Relaxed structures from a DFT study of a Si dangling bond (backed by three O) near the interface of SiO2 on Si(001) under 1.5% biaxial compression

They can include metastable forms and reference structures, such as a clean host or a free molecule. Learned potentials proposed many of the starting structures, and made any amorphous part.

A periodic cell (H11O138Si266, charge -1), relaxed in HSE06:
415
Lattice="10.7253 10.7253 0 -10.7253 10.7253 0 0.5164 0.1638 30.357" pbc="T T T"
O -2.484 2.771 0.168
O -7.944 8.052 0.166
O 2.838 8.101 0.231
O -2.528 13.386 0.252
Si -1.377 3.946 0.569
Si -6.833 9.169 0.64
Si -6.367 14.811 0.626
Si 4.33 14.762 0.639
Si 1.629 17.7 0.618
Si 1.273 1.277 0.668
Si 1.7 7.011 0.712
Si 3.942 9.219 0.678
Si 1.261 11.959 0.695
Si 7.223 12.336 0.718
Si -3.399 7.262 0.841
Si -1.732 8.963 0.843
Si -3.589 12.247 0.781
Si -1.418 14.443 0.843
Si -3.381 17.988 0.81
Si -1.718 19.702 0.764
Si 2.86 5.373 1.937
Si 2.768 16.036 1.883
Si 0.074 2.743 2.011
Si -2.487 5.451 2.001
Si -5.243 8.088 2.004
Si 0.122 8.114 2.04
Si 5.539 8.124 2.018
Si -7.937 10.771 1.966
Si 2.814 10.794 2.004
Si -2.511 16.16 2.011
Si 0.096 18.817 1.992
Si 8.225 10.744 2.095
Si -5.133 13.46 2.065
Si 5.639 13.47 2.053
Si -2.564 10.691 2.17
Si 0.048 13.274 2.193
Si 1.495 4.056 3.334
Si -6.58 6.652 3.306
Si 4.215 6.696 3.347
Si -1.162 1.37 3.441
Si -3.818 4.124 3.422
Si -1.136 6.71 3.43
Si -9.277 9.441 3.366
Si 1.462 9.464 3.404
Si 6.793 9.483 3.445
Si -6.564 12.101 3.35
Si 4.2 12.124 3.355
Si 1.463 14.734 3.359
Si -3.843 14.827 3.435
Si -1.141 17.424 3.419
Si -4.003 9.426 3.478
Si -1.24 11.983 3.58
Si -7.916 8.04 4.684
Si 2.833 8.057 4.703
Si -7.908 13.439 4.732
Si 2.836 13.435 4.745
Si -2.542 18.801 4.739
Si -2.522 2.719 4.778
Si -5.235 5.397 4.767
Si 0.188 5.366 4.785
Si -2.561 8.054 4.754
Si -10.566 10.754 4.804
Si -5.29 10.785 4.825
Si 5.472 10.795 4.815
Si -2.558 13.437 4.823
Si -5.213 16.13 4.798
Si 0.169 16.076 4.789
Si 0.16 10.702 4.886
Si 1.518 6.729 6.13
Si -6.617 9.38 6.129
Si 4.136 9.398 6.129
Si -9.227 12.097 6.147
Si -6.567 14.772 6.132
Si 4.163 14.774 6.139
Si 1.505 17.447 6.126
Si -1.209 20.13 6.139
Si -1.169 4.029 6.153
Si -3.893 6.729 6.15
Si -1.229 9.362 6.182
Si -3.915 12.107 6.18
Si 1.501 12.099 6.163
Si 6.847 12.122 6.157
Si -1.183 14.752 6.169
Si -3.865 17.472 6.154
Si 0.148 2.685 7.539
Si -2.539 5.366 7.504
Si 2.835 5.388 7.524
Si 0.141 8.028 7.516
Si -5.246 8.073 7.516
Si 5.491 8.078 7.517
Si -7.927 10.728 7.522
Si -2.558 10.745 7.53
Si 2.813 10.732 7.524
Si 8.179 10.752 7.519
Si -5.243 13.446 7.537
Si 0.148 13.413 7.547
Si 5.502 13.445 7.524
Si -2.533 16.103 7.517
Si 2.831 16.115 7.524
Si 0.14 18.777 7.495
Si 1.496 4.031 8.891
Si -1.191 6.687 8.883
Si 4.17 6.728 8.911
Si -3.913 9.415 8.897
Si 1.462 9.387 8.89
Si 6.824 9.421 8.892
Si -6.582 12.085 8.875
Si -1.211 12.074 8.918
Si 4.157 12.089 8.869
Si 9.518 12.075 8.918
Si -3.876 14.77 8.902
Si 1.495 14.76 8.894
Si 6.853 14.766 8.902
Si -1.184 17.432 8.879
Si 4.163 17.452 8.916
Si 1.456 20.113 8.894
Si -2.557 8.033 10.217
Si -2.555 18.764 10.22
Si 0.146 5.347 10.262
Si 2.802 8.062 10.282
Si 0.132 10.717 10.277
Si -5.254 10.776 10.262
Si 5.475 10.774 10.259
Si -7.893 13.418 10.273
Si -2.556 13.421 10.298
Si 2.839 13.42 10.266
Si 8.171 13.418 10.3
Si -5.207 16.106 10.28
Si 0.147 16.082 10.26
Si 5.518 16.102 10.278
Si 2.8 18.79 10.286
Si 0.127 21.442 10.284
Si -3.86 6.714 11.642
Si 1.485 6.669 11.644
Si -6.592 9.449 11.635
Si -1.243 9.357 11.603
Si 4.135 9.444 11.633
Si 9.48 9.354 11.614
Si -9.231 12.065 11.63
Si 1.501 12.063 11.622
Si -3.858 17.442 11.646
Si 1.487 17.394 11.648
Si -1.185 4.029 11.66
Si -3.946 12.108 11.674
Si 6.777 12.105 11.67
Si -6.538 14.755 11.652
Si -1.186 14.758 11.656
Si 4.185 14.753 11.653
Si -5.224 8.098 12.942
Si 5.498 8.095 12.948
Si -2.627 10.675 12.949
Si 0.167 2.668 12.999
Si -2.526 5.37 13.041
Si 2.87 5.361 13.035
Si 0.061 7.967 12.96
Si 8.087 10.672 12.95
Si 0.173 13.391 12.988
Si -2.526 16.094 13.043
Si 2.87 16.085 13.039
Si 0.061 18.684 12.966
Si -7.917 10.765 13.065
Si 2.81 10.761 13.062
Si -5.248 13.463 13.124
Si 5.472 13.455 13.121
Si -1.256 12.012 14.222
Si 9.45 12.016 14.219
Si 1.413 9.299 14.257
Si 4.227 17.512 14.348
Si 1.411 20.023 14.253
Si 1.543 3.984 14.384
Si 4.227 6.779 14.356
Si -3.935 9.37 14.405
Si 6.782 9.371 14.411
Si 1.543 14.697 14.384
Si -1.221 6.692 14.471
Si -6.597 12.11 14.516
Si 4.131 12.097 14.519
Si -3.854 14.825 14.485
Si 6.863 14.823 14.471
Si -1.214 17.4 14.479
Si 10.725 10.585 15.544
Si 0.005 10.576 15.563
Si 0.206 5.321 15.735
Si 2.774 8.059 15.664
Si -2.47 13.353 15.684
Si 8.235 13.357 15.683
Si 2.772 18.787 15.659
Si -5.027 5.675 15.803
Si 5.696 5.672 15.823
Si 8.125 8.047 15.816
Si -2.603 8.051 15.83
Si -5.234 10.73 15.816
Si 5.486 10.723 15.839
Si 0.203 16.012 15.751
Si 2.991 2.905 15.932
Si 2.991 13.615 15.929
O 1.06 0.876 16.267
O 1.066 11.567 16.319
Si -0.788 3.61 16.933
Si 4.161 4.545 17.042
Si 1.756 6.483 17.047
Si -6.806 9.511 17.049
Si -0.768 14.29 16.975
Si 4.168 15.266 17.014
Si 1.761 17.194 17.031
Si 3.918 9.49 17.074
Si -1.452 9.588 17.098
Si 9.27 9.594 17.074
Si -3.585 11.852 17.076
Si 7.135 11.858 17.096
Si 0.79 1.98 17.422
O 2.307 2.567 17.443
O 2.331 13.279 17.449
Si -3.936 7.005 17.467
Si 6.799 7.017 17.468
Si 0.826 12.664 17.488
O 2.97 5.534 17.582
O -2.503 10.741 17.604
O 8.217 10.737 17.601
O 2.976 16.246 17.565
H -7.72 10.455 17.744
H 3.004 10.433 17.77
H -1.199 4.009 18.286
H -1.21 14.7 18.314
O 4.95 14.69 18.311
O 1.088 7.134 18.374
O -4.116 12.664 18.381
O 6.632 12.669 18.416
O -5.807 14.685 18.352
O 1.086 17.837 18.359
O -0.888 19.574 18.415
O -0.879 8.873 18.455
Si -5.505 8.387 18.576
Si 5.254 8.403 18.604
O 0.236 1.197 18.723
O 0.363 11.874 18.823
O -3.26 4.362 19.148
Si -4.539 14.042 19.098
Si 6.203 14.068 19.094
O -3.286 15.073 19.148
O -1.287 17.017 19.129
Si -0.25 18.265 19.133
O -1.279 6.328 19.169
Si -0.231 7.57 19.18
Si -2.859 16.633 19.346
Si -2.848 5.927 19.358
O -4.859 9.611 19.475
O 5.845 9.689 19.457
O -6.226 7.393 19.67
O 4.649 7.389 19.752
Si -0.038 1.208 20.313
Si 0.02 11.878 20.404
O -5.001 13.721 20.59
O 5.705 13.812 20.588
O 0.164 18.679 20.635
O 0.217 7.97 20.677
O -1.576 11.782 20.719
O 9.112 11.889 20.72
O 0.598 2.564 20.862
O -3.116 6.249 20.938
Si 5.476 10.272 20.929
O -10.082 10.587 20.905
O 4.469 11.529 20.938
O -3.102 16.957 20.93
Si -5.201 10.153 20.968
O -6.2 11.414 21.009
O 0.572 13.27 20.964
O 0.705 10.569 21.083
Si -6.36 7.453 21.289
O -7.558 13.591 21.274
O 3.136 13.732 21.277
Si 4.449 7.543 21.361
Si -6.106 12.96 21.477
Si 4.578 13.06 21.456
O -3.836 10.645 21.641
O 6.835 10.779 21.607
Si -0.01 19.986 21.563
O 1.516 4.858 21.655
O 2.944 7.123 21.738
Si 0.061 9.211 21.707
O 9.12 9.492 21.74
O 2.853 17.836 21.724
Si 1.693 3.248 21.814
O -5.915 8.937 21.766
O 4.754 9.083 21.753
Si 8.404 10.939 21.837
O 1.373 15.6 21.82
O -1.535 9.443 21.878
Si -2.276 10.874 21.875
Si 1.661 13.997 21.892
O -5.422 6.363 22.002
O 5.448 6.607 22.202
Si -3.899 5.972 22.339
Si -3.795 16.736 22.385
Si 2.274 5.93 22.592
Si 2.18 16.711 22.668
O -3.816 4.428 22.83
O -3.856 15.178 22.822
O -5.578 13.132 22.997
O 5.101 13.184 22.981
O 0.681 19.785 22.991
O 0.714 8.917 23.144
O 1.403 2.697 23.297
O 8.627 11.531 23.311
O -2.079 11.574 23.307
O 3.442 5.108 23.35
O 1.469 13.37 23.361
O 3.337 15.898 23.442
O -3.398 6.901 23.564
O -3.057 17.538 23.58
O 1.306 6.478 23.739
Si -4.602 14.134 23.819
Si 6.119 14.131 23.818
O 1.259 17.389 23.796
H 1.84 3.078 24.066
H 1.907 13.755 24.124
Si 0.53 7.779 24.294
Si 0.603 18.789 24.252
O -1.014 7.37 24.373
O 7.115 13.183 24.649
Si -2.736 11.863 24.746
O -3.555 13.246 24.652
O -0.908 18.496 24.665
Si 7.968 11.818 24.754
Si 3.85 4.989 24.904
Si -2.475 7.016 24.896
O -5.452 14.962 24.911
O 5.274 14.998 24.89
Si 3.846 15.728 24.954
Si -2.308 17.804 24.99
O -3.714 10.638 25.178
O 7.015 10.575 25.198
O 1.357 19.465 25.483
O 2.683 4.068 25.551
O 3.991 6.434 25.581
O 2.726 14.776 25.632
O -2.512 5.598 25.683
O 1.075 8.23 25.715
O 3.959 17.166 25.657
O -1.535 12.046 25.799
O 9.192 12.021 25.782
O -2.099 16.393 25.773
O -2.949 8.215 25.889
O 7.641 8.115 25.956
O -5.456 8.726 26.035
O 5.169 8.771 26.115
Si -3.992 9.411 26.2
Si 6.667 9.377 26.24
H -7.885 10.588 26.329
O 0.67 2.683 26.485
O 0.736 13.323 26.457
Si 4.348 7.509 26.745
Si -6.328 7.552 26.744
Si -8.641 9.408 26.756
Si -0.809 2.178 26.924
Si 1.946 3.58 26.914
Si -0.733 12.835 26.946
Si 2.011 14.169 26.942
O -1.724 3.482 27.176
Si -2.057 5.07 27.162
Si 1.358 8.025 27.343
O -1.542 14.206 27.29
Si -1.88 15.794 27.265
O 3.016 8.046 27.429
O -7.638 8.27 27.354
O -0.824 5.989 27.596
O -3.898 10.034 27.702
O 6.85 10 27.733
O 3.045 13.194 27.695
O -7.722 13.346 27.682
O -5.508 14.8 27.739
O 5.103 14.842 27.749
O 1.598 4.849 27.803
O 5.303 6.734 27.819
O -5.488 6.782 27.892
O 0.924 9.524 27.939
O 1.646 15.389 27.926
O 1.002 20.568 27.869
O -0.66 16.631 27.956
O -5.491 12.126 28.099
O 5.353 12.153 28.061
O -3.218 16.029 28.121
O -3.31 5.293 28.157
O -0.532 11.795 28.169
O 10.089 11.911 28.202
Si -6.275 13.513 28.357
Si 4.484 13.471 28.361
Si -4.796 16.101 28.407
Si 5.851 16.116 28.44
Si 0.581 5.945 28.517
Si -4.665 10.928 28.813
Si 6.124 10.947 28.822
Si 0.095 10.484 28.912
Si 10.774 10.623 28.908
Si 0.585 16.147 28.872
O 9.708 9.566 29.528
O -0.221 4.804 29.641
O -1.07 9.605 29.628
O -5.679 9.975 29.638
O 1.361 17.342 29.626
O 5.094 10.059 29.693
H -3.162 17.911 29.741
O 1.453 6.566 29.811
H -3.147 7.185 29.763
O -3.622 11.621 29.824
O 7.194 11.658 29.791
O -6.406 13.828 29.944
H 2.358 2.265 29.969
O 4.354 13.749 29.953
O 0.009 15.106 29.951
O -5.026 16.027 30.02
O 5.608 16.032 30.046
H 2.278 13.118 30.105
O 0.984 11.002 30.167
O -9.873 11.074 30.235
